Relaxed crystal structures

Cr2SeS (C2), relaxed in r2SCAN:
{"group": "C2", "cell": {"a": 3.946, "b": 6.07, "c": 6.162, "beta": 101.14}, "sites": [["Cr", "4c", -0.0235, 0, 0.2408], ["S", "2a", 0, 0.3156, 0], ["Se", "2b", 0, 0.6675, 0.5]]}

Cr2SeS (C222), relaxed in r2SCAN:
{"group": "C222", "cell": {"a": 4.346, "b": 5.86, "c": 6.677}, "sites": [["Cr", "4k", 0.25, 0.25, 0.7392], ["Se", "2a", 0, 0, 0], ["S", "2d", 0, 0, 0.5]]}

BaCrSe2 (Cmcm), relaxed in r2SCAN:
{"group": "Cmcm", "cell": {"a": 7.33, "b": 11.302, "c": 5.581}, "sites": [["Cr", "4a", 0, 0, 0], ["Ba", "4c", 0, 0.3529, 0.25], ["Se", "8g", 0.2387, 0.1045, 0.25]]}

PbCrSe2 (Cmcm), relaxed in r2SCAN:
{"group": "Cmcm", "cell": {"a": 7.291, "b": 10.521, "c": 5.487}, "sites": [["Cr", "4a", 0, 0, 0], ["Pb", "4c", 0, 0.3363, 0.25], ["Se", "8g", 0.2381, 0.1165, 0.25]]}
